Relaxed structures: Pnnm CuSe2(010) on P-3m1 MgI2(0001)

4 cells of CuSe2(010) on 5 of MgI2(0001), with [001] along [1-100]; the film is strained by +3.8% and −3.7% in the plane and +0.2% along its normal. The learned potential PET-MAD placed the film on the substrate, for up to three pairs of terminations. DFT then relaxed up to 6 Å on each side of the interface, with the rest of the substrate held and the rest of the film rigid, and the same atoms of each slab alone.

The interface (16 Cu, 30 I, 15 Mg and 32 Se atoms), relaxed in r2SCAN+rVV10:
93
Lattice="0 7.1972 0 -10.3883 -3.5986 0 0 0 44.8" pbc="T T F"
I -8.313 -2.403 6.869
I -6.236 1.196 6.869
I -2.08 1.196 6.869
I -4.158 4.794 6.869
I -0.003 4.794 6.869
Mg -8.316 -0.006 8.523
Mg -4.16 -0.006 8.523
Mg -6.238 3.593 8.523
Mg -2.083 3.593 8.523
Mg -0.005 7.192 8.523
I -6.238 -1.204 10.184
I -8.316 2.395 10.184
I -4.16 2.395 10.184
I -0.005 2.395 10.184
I -2.083 5.993 10.184
I -8.311 -2.399 13.704
I -6.233 1.199 13.704
I -2.078 1.199 13.704
I -4.155 4.798 13.704
I 0 4.798 13.704
Mg -8.311 0 15.369
Mg -4.155 0 15.369
Mg 0 0 15.369
Mg -6.233 3.599 15.369
Mg -2.078 3.599 15.369
I -6.233 -1.2 17.035
I -8.311 2.399 17.035
I -4.155 2.399 17.035
I 0 2.399 17.035
I -2.078 5.998 17.035
I -8.312 -2.377 20.545
I -2.086 1.233 20.543
I -4.163 4.796 20.539
I -0.005 4.797 20.535
I -6.239 1.223 20.552
Mg -8.325 0.008 22.219
Mg -4.168 0.017 22.192
Mg -0.004 0.025 22.183
Mg -6.23 3.619 22.222
Mg -2.079 3.606 22.225
I -8.349 2.416 23.849
I -2.079 6.016 23.811
I -10.383 -1.188 23.923
I -6.211 -1.181 23.868
I -4.173 2.41 23.92
Se -7.509 0.646 27.114
Se -2.317 0.658 27.114
Se -7.513 4.226 27.115
Se -2.317 4.214 27.119
Cu -8.947 -1.157 28.012
Cu -3.742 -1.157 28.013
Cu -8.958 2.44 28.03
Cu -3.777 2.44 28.03
Se -5.489 0.628 28.378
Se -0.294 0.639 28.375
Se -5.489 4.238 28.374
Se -0.293 4.228 28.378
Se -8.016 -1.166 30.292
Se -8.016 2.433 30.299
Se -2.825 2.433 30.3
Se -2.82 6.032 30.29
Cu -6.361 0.629 30.933
Cu -1.167 0.631 30.932
Cu -6.36 4.233 30.932
Cu -1.167 4.23 30.933
Se -9.932 -1.175 31.648
Se -4.736 -1.174 31.648
Se -9.933 2.425 31.652
Se -4.741 2.424 31.652
Se -7.335 0.629 33.344
Se -2.141 0.629 33.344
Se -7.335 4.227 33.344
Se -2.141 4.227 33.344
Cu -8.974 -1.166 34.086
Cu -3.78 -1.166 34.086
Cu -8.974 2.432 34.086
Cu -3.78 2.432 34.086
Se -5.44 0.631 34.718
Se -0.245 0.631 34.718
Se -5.44 4.23 34.718
Se -0.245 4.23 34.718
Se -8.12 -1.169 36.626
Se -8.12 2.43 36.626
Se -2.926 2.43 36.626
Se -2.926 6.028 36.626
Cu -6.359 0.631 36.982
Cu -1.165 0.631 36.982
Cu -6.359 4.23 36.982
Cu -1.165 4.23 36.982
Se -10.102 -1.167 37.921
Se -4.908 -1.167 37.921
Se -10.102 2.431 37.921
Se -4.908 2.431 37.921

The strained slab of Pnnm CuSe2(010) alone (16 Cu and 32 Se atoms), relaxed in r2SCAN+rVV10:
48
Lattice="0 7.1972 0 -10.3883 -3.5986 0 0 0 24" pbc="T T F"
Se -7.493 0.642 6.595
Se -2.299 0.641 6.594
Se -7.494 4.24 6.594
Se -2.3 4.24 6.594
Cu -8.933 -1.152 7.518
Cu -3.739 -1.152 7.518
Cu -8.934 2.447 7.519
Cu -3.739 2.447 7.519
Se -5.479 0.639 7.867
Se -0.285 0.639 7.867
Se -5.479 4.237 7.867
Se -0.285 4.238 7.866
Se -8.005 -1.161 9.791
Se -8.005 2.437 9.792
Se -2.811 2.437 9.792
Se -2.811 6.035 9.792
Cu -6.349 0.636 10.425
Cu -1.155 0.636 10.425
Cu -6.35 4.235 10.426
Cu -1.156 4.235 10.427
Se -9.922 -1.169 11.146
Se -4.728 -1.169 11.146
Se -9.922 2.43 11.146
Se -4.728 2.43 11.146
Se -7.322 0.635 12.846
Se -2.128 0.635 12.846
Se -7.322 4.234 12.846
Se -2.128 4.234 12.846
Cu -8.96 -1.16 13.587
Cu -3.766 -1.16 13.587
Cu -8.96 2.439 13.587
Cu -3.766 2.439 13.587
Se -5.426 0.637 14.219
Se -0.232 0.637 14.219
Se -5.426 4.236 14.219
Se -0.232 4.236 14.219
Se -8.106 -1.163 16.127
Se -8.106 2.436 16.127
Se -2.912 2.436 16.127
Se -2.912 6.035 16.127
Cu -6.345 0.637 16.484
Cu -1.151 0.637 16.484
Cu -6.345 4.236 16.484
Cu -1.151 4.236 16.484
Se -10.088 -1.161 17.422
Se -4.894 -1.161 17.422
Se -10.088 2.438 17.422
Se -4.894 2.438 17.422
